Relaxed point defects in Co8Ga (I4/mmm)

Each is one defect in a periodic cell, named by the atoms that it adds and removes. Nearby atoms may have rearranged, and its site needn't be the most stable one. Unless it was free, the lattice is the bulk crystal's, which may come from another functional.

Sb in place of one Co atom (Co63Ga8Sb, net moment 109.6 μB), relaxed in r2SCAN:
72
Lattice="7.5103 0 -7.0856 0 -7.5103 -7.0856 -7.5103 0 -7.0856" pbc="T T T"
Co -2.549 -7.497 -17.706
Co -0.008 -4.966 -17.706
Co -3.737 -6.319 -15.994
Co 3.744 -6.293 -15.947
Co -1.3 -6.198 -15.929
Co 1.288 -6.224 -15.945
Co 1.219 -3.768 -15.947
Co -1.177 -3.736 -15.945
Co -2.55 -7.487 -14.17
Ga 0.011 -7.501 -14.17
Co 4.959 -7.489 -14.17
Sb -5.094 -5.095 -14.17
Co 2.454 -5.058 -14.17
Co -2.443 -4.99 -14.17
Co -0.006 -4.959 -14.17
Co 5.012 -5.035 -14.17
Co 0.023 -2.553 -14.17
Co 2.476 -2.5 -14.17
Co -2.419 -2.42 -14.17
Ga -0.016 -0.018 -14.17
Co 3.744 -6.293 -12.393
Co -1.3 -6.198 -12.411
Co 1.288 -6.224 -12.395
Co 6.195 -6.208 -12.394
Co 1.219 -3.768 -12.393
Ga 3.759 -3.753 -12.388
Co -1.177 -3.736 -12.395
Co -1.274 -1.276 -12.392
Co 1.303 -1.317 -12.394
Co -6.308 -6.31 -12.304
Co -3.737 -6.319 -12.346
Ga -3.66 -3.661 -12.303
Co 5.09 -2.422 -10.658
Co -2.549 -7.497 -10.634
Co -5.048 -5.049 -10.63
Co -2.455 -5.04 -10.624
Co -0.008 -4.966 -10.634
Co 2.463 -5.049 -10.624
Co 5.055 -5.04 -10.631
Co 0.015 -2.55 -10.62
Co -5.038 -2.457 -10.624
Co 2.472 -2.457 -10.631
Co -2.421 -2.422 -10.596
Ga -0.019 -0.021 -10.592
Co 2.546 -0.01 -10.62
Co 1.202 -6.31 -8.951
Ga 3.851 -3.661 -8.952
Co -1.315 -6.208 -8.86
Ga -3.751 -3.753 -8.866
Co -1.212 -3.749 -8.866
Co 1.193 -3.738 -8.909
Co -6.207 -1.317 -8.86
Co 6.236 -1.276 -8.863
Co -3.747 -1.214 -8.866
Co 3.775 -1.179 -8.86
Co -1.278 -1.279 -8.826
Co 1.314 -1.301 -8.844
Co -0.122 -4.967 -7.084
Co 0.025 -2.551 -7.084
Co -2.451 -2.453 -7.084
Co 2.521 -2.445 -7.084
Co -4.965 -0.124 -7.084
Co 2.553 -0.007 -7.084
Co -1.212 -3.749 -5.303
Co 1.193 -3.738 -5.26
Co -1.278 -1.279 -5.342
Co 1.314 -1.301 -5.325
Co -3.747 -1.214 -5.303
Co 3.776 -1.179 -5.309
Ga -0.019 -0.021 -3.577
Co 0.015 -2.55 -3.548
Co 2.546 -0.01 -3.548

Sb in place of one Ga atom (Co64Ga7Sb, net moment 112.3 μB), relaxed in r2SCAN:
72
Lattice="7.5103 0 -7.0856 0 -7.5103 -7.0856 -7.5103 0 -7.0856" pbc="T T T"
Co -2.545 -7.508 -17.72
Ga 0.004 -7.508 -17.715
Co 2.553 -7.508 -17.719
Co 0.003 -4.959 -17.719
Co -1.285 -6.22 -15.95
Co 1.292 -6.22 -15.95
Co -3.741 -6.301 -15.945
Co 3.748 -6.301 -15.945
Co -1.204 -3.764 -15.945
Co 1.211 -3.764 -15.945
Sb -7.506 -7.508 -14.17
Co -4.903 -7.509 -14.17
Co -2.526 -7.508 -14.17
Ga 0.004 -7.508 -14.17
Co 2.534 -7.509 -14.17
Co 4.91 -7.508 -14.17
Co -2.453 -5.053 -14.17
Co 2.459 -5.053 -14.17
Co -5.035 -5.037 -14.17
Co 0.003 -4.978 -14.17
Co 0.003 -2.602 -14.17
Co -2.468 -2.47 -14.17
Co -3.741 -6.301 -12.395
Co 3.748 -6.301 -12.395
Co -6.182 -6.183 -12.365
Co -1.285 -6.22 -12.39
Co 1.292 -6.22 -12.39
Co 6.189 -6.183 -12.365
Ga -3.752 -3.753 -12.404
Co -1.204 -3.764 -12.395
Co 1.211 -3.764 -12.395
Ga 3.758 -3.753 -12.404
Co -1.322 -1.323 -12.365
Co 1.329 -1.323 -12.365
Co -2.545 -7.508 -10.62
Ga 0.004 -7.508 -10.625
Co 2.553 -7.508 -10.621
Co -5.037 -5.038 -10.622
Co -2.467 -5.038 -10.632
Co 0.003 -4.959 -10.621
Co 2.473 -5.038 -10.633
Co 5.043 -5.038 -10.622
Co -5.037 -2.468 -10.632
Co -2.467 -2.468 -10.622
Co 0.003 -2.547 -10.634
Co 2.474 -2.469 -10.622
Co 5.044 -2.468 -10.632
Co -1.322 -6.183 -8.889
Co 1.329 -6.183 -8.889
Ga -3.752 -3.753 -8.851
Ga 3.758 -3.753 -8.851
Co -1.204 -3.742 -8.859
Co 1.21 -3.742 -8.859
Co -6.181 -1.323 -8.889
Co -1.285 -1.286 -8.865
Co 1.292 -1.286 -8.864
Co 6.189 -1.323 -8.889
Co -3.741 -1.205 -8.859
Co 3.748 -1.206 -8.859
Co -2.468 -5.037 -7.084
Co 0.003 -4.904 -7.084
Co -5.035 -2.47 -7.084
Co -2.452 -2.454 -7.084
Co 0.003 -2.528 -7.084
Co 2.459 -2.454 -7.084
Co -1.204 -3.742 -5.309
Co 1.21 -3.742 -5.309
Co -1.284 -1.286 -5.304
Co 1.292 -1.286 -5.304
Co -3.74 -1.205 -5.309
Co 3.748 -1.206 -5.309
Co 0.003 -2.547 -3.535
